Relaxed point defects in Y2MoO6 (C2/c)

Each is one defect in a periodic cell, named by the atoms that it adds and removes. Nearby atoms may have rearranged, and its site needn't be the most stable one. Unless it was free, the lattice is the bulk crystal's, which may come from another functional.

One interstitial O atom (Mo8O49Y16), loosely relaxed in r2SCAN:
73
Lattice="6.4942 5.5163 5.0859 -6.4942 5.5163 -5.0859 -3.3938 0 10.1535" pbc="T T T"
Y -4.422 4.262 -3.153
O -6.01 5.332 -2.151
O -3.254 6.096 -1.829
O -3.367 3.252 -1.222
O -1.504 7.966 -0.664
Y -5.249 6.8 -0.624
O -1.043 2.608 -0.406
O -1.33 5.193 0.027
Mo -2.626 3.977 0.281
O -6.741 5.621 0.408
O -4.074 4.947 0.695
Y -0.515 1.193 1.293
Y -0.433 7.007 1.265
O -4.2 7.758 1.297
O -2.328 3.114 1.815
Y -6.038 4.181 1.946
O -1.913 8.405 2.11
Mo 1.804 3.973 2.213
O 0.484 5.17 2.459
O -2.189 5.845 2.59
Mo -3.504 7.038 2.823
O 0.224 2.626 2.932
O -7.653 5.235 2.989
O -4.957 6.08 3.21
O 0.635 7.955 3.23
O 2.504 3.267 3.735
Y -1.2 4.094 3.741
Y -1.262 9.786 3.804
O -4.992 3.336 3.857
O -2.279 2.217 4.268
O 2.349 6.087 4.4
O -3.227 7.845 4.404
Y -6.993 6.814 4.49
O 5.07 5.329 4.689
Mo 0.913 7.073 4.79
O -0.387 5.856 5.01
O -3.056 4.981 5.185
O -3.36 2.271 5.282
Mo -4.516 4.009 5.484
O -8.608 5.744 5.473
O -0.661 8.393 5.521
O -0.194 3.07 5.748
Y 3.5 4.221 5.695
O -5.926 5.091 5.751
Y -2.151 6.984 6.337
O 1.623 7.727 6.339
Y -2 0.991 6.41
O -5.926 7.823 6.438
O 1.5 4.911 6.946
O -4.34 3.299 7.148
O 4.22 5.665 7.228
O -3.591 8.427 7.202
Mo 0.04 3.923 7.316
O -1.244 5.143 7.549
O -3.907 5.904 7.653
Mo -5.202 7.093 7.94
O -1.548 2.569 7.999
Y 2.593 6.657 8.271
O -1.005 7.892 8.27
O 0.743 3.236 8.851
Y -2.995 4.033 8.876
Y -3.028 9.848 8.917
O 0.652 6.031 9.501
O 3.431 5.147 9.775
Mo -0.778 7.073 9.839
O -2.086 5.882 10.091
O -2.342 8.421 10.586
O -1.842 3.129 10.797
Y 1.809 4.225 10.808
O 0.018 7.886 11.271
O -0.179 5.027 12.024
O 2.583 5.704 12.334
Y 1.003 6.843 13.299

One interstitial O atom (Mo8O49Y16, charge +2), loosely relaxed in r2SCAN:
73
Lattice="6.4942 5.5163 5.0859 -6.4942 5.5163 -5.0859 -3.3938 0 10.1535" pbc="T T T"
Y -4.338 4.215 -3.164
O -5.926 5.301 -2.163
O -3.224 6.047 -1.802
O -3.361 3.258 -1.228
Y -5.193 6.795 -0.633
O -1.497 7.922 -0.646
O -1.084 2.585 -0.418
O -1.341 5.146 0.091
Mo -2.65 3.96 0.312
O -6.827 5.715 0.341
O -4.098 4.935 0.694
Y -0.404 1.172 1.265
Y -0.424 6.984 1.279
O -4.165 7.761 1.301
O -2.385 3.066 1.862
Y -6.106 4.238 1.933
O -1.877 8.424 2.112
Mo 1.78 3.932 2.235
O 0.521 5.171 2.48
O -2.195 5.874 2.609
Mo -3.493 7.078 2.841
O -7.705 5.35 2.892
O 0.21 2.6 2.957
O -4.944 6.106 3.22
O 0.613 7.971 3.237
O -5.03 3.278 3.826
O 2.504 3.25 3.766
Y -1.265 4.04 3.779
Y -1.126 9.778 3.754
O 2.381 6.108 4.399
O -3.237 8 4.397
Y -6.954 6.758 4.465
O -2.715 2.616 4.599
O 5.15 5.31 4.6
Mo 0.907 7.071 4.774
O -0.373 5.864 5.009
O -3.048 5.19 5.131
Mo -4.316 3.963 5.368
O -8.527 5.673 5.457
O -0.665 8.428 5.505
Y 3.575 4.201 5.685
O -0.218 3.068 5.78
O -5.787 4.907 5.76
Y -2.149 7.024 6.339
O 1.613 7.788 6.294
Y -1.891 1.394 6.351
O -5.941 7.652 6.394
O -4.014 3.109 6.928
O 1.552 4.936 6.872
O -3.676 8.437 7.188
Mo 0.091 4.013 7.299
O 4.289 5.675 7.327
O -1.243 5.166 7.491
O -3.883 5.863 7.709
Mo -5.183 7.037 7.963
O -1.486 2.636 8.088
Y 2.679 6.921 8.115
O -1.146 8.026 8.291
O 0.782 3.252 8.812
Y -2.995 4.013 8.898
Y -2.888 9.742 8.941
O 0.599 6.117 9.198
Mo -0.773 7.06 9.8
O 3.25 5.396 9.946
O -2.054 5.85 10.066
O -2.335 8.411 10.622
Y 1.647 3.944 10.732
O -1.906 3.059 10.837
O 2.332 6.157 10.88
O -0.018 7.677 11.34
O -0.118 4.874 11.982
O 2.649 5.798 12.269
Y 0.871 6.841 13.376

One interstitial O atom (Mo8O49Y16, charge +1, atomic moments summing to 0.9 μB), loosely relaxed in r2SCAN:
73
Lattice="6.4942 5.5163 5.0859 -6.4942 5.5163 -5.0859 -3.3938 0 10.1535" pbc="T T T"
Y -4.358 4.232 -3.166
O -5.954 5.305 -2.174
O -3.215 6.081 -1.851
O -3.356 3.256 -1.237
Y -5.193 6.786 -0.658
O -1.488 7.962 -0.679
O -1.084 2.602 -0.424
O -1.327 5.16 0.062
Mo -2.622 3.956 0.299
O -6.778 5.7 0.355
O -4.08 4.926 0.665
Y -0.426 1.172 1.251
Y -0.428 6.995 1.275
O -4.173 7.739 1.281
O -2.378 3.081 1.855
Y -6.073 4.216 1.922
O -1.897 8.417 2.112
Mo 1.785 3.939 2.215
O 0.51 5.164 2.468
O -2.185 5.859 2.581
Mo -3.493 7.051 2.817
O 0.202 2.597 2.939
O -7.664 5.289 2.908
O -4.934 6.054 3.186
O 0.627 7.944 3.24
O 2.502 3.237 3.744
Y -1.272 4.029 3.767
Y -1.2 9.807 3.776
O -5.075 3.215 3.868
O 2.368 6.086 4.404
Y -6.952 6.759 4.432
O -3.246 7.937 4.384
O -2.736 2.622 4.617
O 5.116 5.301 4.65
Mo 0.901 7.06 4.788
O -0.388 5.851 5.01
O -3.053 5.194 5.104
Mo -4.341 3.989 5.361
O -8.533 5.693 5.449
O -0.665 8.419 5.502
O -0.222 3.058 5.727
Y 3.544 4.207 5.683
O -5.808 4.958 5.722
Y -1.939 1.299 6.27
Y -2.16 7.034 6.333
O -5.899 7.719 6.348
O 1.604 7.741 6.324
O -4.066 3.22 6.95
O 1.523 4.907 6.894
O 4.274 5.698 7.243
O -3.644 8.523 7.151
Mo 0.055 3.964 7.27
O -1.24 5.162 7.508
O -3.868 5.932 7.685
Mo -5.187 7.098 7.916
O -1.495 2.622 8.018
Y 2.676 6.826 8.213
O -1.12 7.952 8.303
O 0.782 3.206 8.773
Y -2.986 4.021 8.875
Y -2.918 9.751 8.947
O 0.644 6.036 9.358
O 3.434 5.276 9.75
Mo -0.757 7.043 9.828
O -2.052 5.851 10.083
Y 1.746 4.064 10.605
O -2.354 8.416 10.624
O -1.894 3.078 10.807
O 2.173 6.19 11.354
O -0.07 7.729 11.365
O -0.125 4.888 12.007
O 2.842 5.992 12.604
Y 0.857 6.837 13.371

One interstitial O atom (Mo20O121Y40, charge -1, atomic moments summing to 0.9 μB), relaxed in r2SCAN:
181
Lattice="9.888 -5.5163 -5.0676 -4.7972 -5.5163 -10.1627 3.3938 11.0327 -10.1535" pbc="T T T"
O 6.272 0.221 -23.243
Y 4.682 1.293 -22.229
Y 7.213 -1.189 -21.591
O 3.469 3.28 -21.532
Y 9.754 1.278 -20.906
O 5.423 -0.21 -20.711
O 5.753 2.608 -20.725
Mo 4.16 3.973 -19.996
O 7.811 -2.6 -19.9
O 8.149 0.211 -19.92
Y 3.833 -1.278 -19.687
O 8.31 3.101 -19.618
O 2.703 4.945 -19.617
O 1.936 2.259 -19.077
Y 6.366 -4.01 -19.021
Y 6.372 1.196 -19.034
O 10.845 2.275 -19.03
Y 8.879 -1.272 -18.393
O 1.855 -0.571 -18.448
O 4.434 3.096 -18.446
Y 0.707 4.226 -18.384
O 4.89 -2.599 -18.181
O 4.583 0.217 -18.172
Mo 8.567 3.978 -18.059
O 4.601 -5.17 -17.694
Mo 3.294 -3.971 -17.46
O 7.323 -0.16 -17.361
O 6.987 2.627 -17.356
O -0.878 5.308 -17.379
O 10.04 0.662 -17.164
Y 2.991 1.277 -17.154
O 7.435 -3.06 -17.108
O -0.732 2.426 -17.102
O 1.857 6.078 -17.077
Y 5.525 -6.993 -16.477
O 1.055 -2.246 -16.538
Y 5.552 -1.179 -16.498
O 1.775 3.263 -16.463
O 9.248 3.306 -16.507
Y 5.517 4.024 -16.491
O 3.524 -3.107 -15.905
O 1 0.571 -15.918
Y 8.052 1.324 -15.811
O 4.061 2.594 -15.664
O 4.049 -8.423 -15.642
O 3.74 -0.214 -15.632
Mo -0.465 1.541 -15.55
O 11.918 5.321 -15.614
Mo 7.71 -3.892 -15.502
O 6.387 -5.122 -15.338
O -1.754 0.338 -15.293
O 6.427 5.883 -15.3
O 3.74 -5.864 -15.158
O 3.766 5.166 -15.168
Mo 2.447 -7.065 -14.913
O 8.575 -2.238 -14.857
Mo 2.466 3.962 -14.93
O 5.987 -2.572 -14.797
O 6.509 0.192 -14.795
O 6.591 -7.971 -14.55
O -1.586 -2.421 -14.56
Y 2.148 -1.286 -14.619
O 9.558 -0.07 -14.62
O 6.589 3.11 -14.57
Y 10.318 4.255 -14.596
O 1.01 4.938 -14.559
O 0.999 -6.08 -14.531
Y 4.676 -9.842 -13.961
Y 4.67 -4.048 -13.95
Y 4.688 1.177 -13.962
O 0.211 2.245 -14.02
Y 4.682 7.008 -13.955
O 0.9 -3.261 -13.907
O 8.998 2.411 -13.787
O 7.936 -3.72 -13.58
O 2.73 -7.937 -13.356
O 0.147 -0.567 -13.368
O 2.743 3.072 -13.391
O 8.314 5 -13.365
Y 7.123 -1.386 -13.25
O 3.182 -2.613 -13.099
O 2.878 0.202 -13.096
O 11.395 2.925 -13.137
O 3.224 8.442 -13.116
Mo 6.872 -7.105 -12.985
Mo -1.309 -1.545 -13.006
Mo 6.897 3.962 -12.997
O -2.595 -0.339 -12.759
O 5.595 5.159 -12.761
O 5.597 -5.874 -12.75
O 2.9 -5.177 -12.612
O 11.166 0.411 -12.553
O 2.921 5.86 -12.641
Mo 1.615 -3.958 -12.381
Mo 9.786 1.549 -12.386
Mo 1.64 7.089 -12.415
O 5.28 -8.443 -12.257
O -2.908 -2.908 -12.272
O 5.584 -0.203 -12.273
O 5.298 2.588 -12.281
Y 1.318 1.321 -12.087
O 0.151 -4.928 -11.995
O 5.709 -3.069 -11.972
O 8.363 0.518 -12.024
O 5.773 7.948 -12.022
O 0.341 3.508 -11.588
Y 3.827 -7.011 -11.412
O -0.635 -2.217 -11.448
Y 3.805 -1.192 -11.41
O 7.541 3.299 -11.43
Y 3.816 4.009 -11.417
Y 3.819 9.85 -11.415
O 8.229 -2.266 -11.298
O 7.471 -4.95 -10.811
Y -1.841 -4.221 -10.766
O 1.874 -3.091 -10.818
O -0.681 0.713 -10.764
Y 6.345 1.286 -10.763
O 10.031 2.412 -10.83
O 7.512 6.115 -10.827
O 1.885 7.95 -10.846
O 2.016 -0.213 -10.556
O 2.411 2.548 -10.588
Mo 6.049 7.082 -10.457
Mo 6.028 -3.958 -10.436
O 4.729 -5.161 -10.207
O 4.783 5.863 -10.22
O 2.066 -5.858 -10.078
O 10.253 -0.344 -10.059
O 2.225 5.129 -10.051
Mo 0.747 4.08 -9.91
O -3.422 -5.313 -9.758
Mo 8.948 -1.534 -9.806
O 4.422 -2.59 -9.701
O 4.762 0.21 -9.741
O 4.449 8.434 -9.738
Y 0.444 -1.284 -9.533
O 4.923 3.098 -9.469
O 7.496 -0.549 -9.432
Y 2.968 -4.01 -8.875
O 6.706 -3.265 -8.895
Y 2.962 1.196 -8.891
Y 2.969 7.006 -8.897
O -0.766 -3.298 -8.846
O 7.399 2.254 -8.825
O 6.637 -6.088 -8.281
O 9.216 -2.42 -8.258
O -1.527 -0.702 -8.299
O 0.944 3.152 -8.346
Y 5.497 -1.268 -8.21
O 9.37 -5.301 -7.999
O 1.505 -2.597 -8.029
O 1.181 0.209 -8.002
Mo 5.189 3.974 -7.917
O 3.886 -5.84 -7.674
O 3.91 5.185 -7.667
O 1.216 -5.171 -7.548
Mo -0.085 -3.975 -7.303
O 3.913 -0.199 -7.198
O 3.563 2.611 -7.2
Y 7.787 -4.222 -6.985
Y -0.392 1.277 -6.957
O 4.054 -3.07 -6.924
O 6.633 0.566 -6.921
O -2.326 -2.274 -6.374
Y 2.101 4.035 -6.374
O 6.554 -2.247 -6.282
Y 2.129 -1.185 -6.339
O 5.788 -4.921 -5.755
O 0.191 -3.094 -5.753
Y 4.642 1.299 -5.687
O 0.341 -0.214 -5.454
O 0.664 2.614 -5.485
Mo 4.332 -3.948 -5.372
O 3.068 0.213 -4.663
O 2.743 -2.592 -4.644
Y -1.264 -1.279 -4.459
O 5.031 -3.245 -3.843
Y 1.28 1.195 -3.795
Y 3.805 -1.274 -3.136
O 2.216 -0.197 -2.129
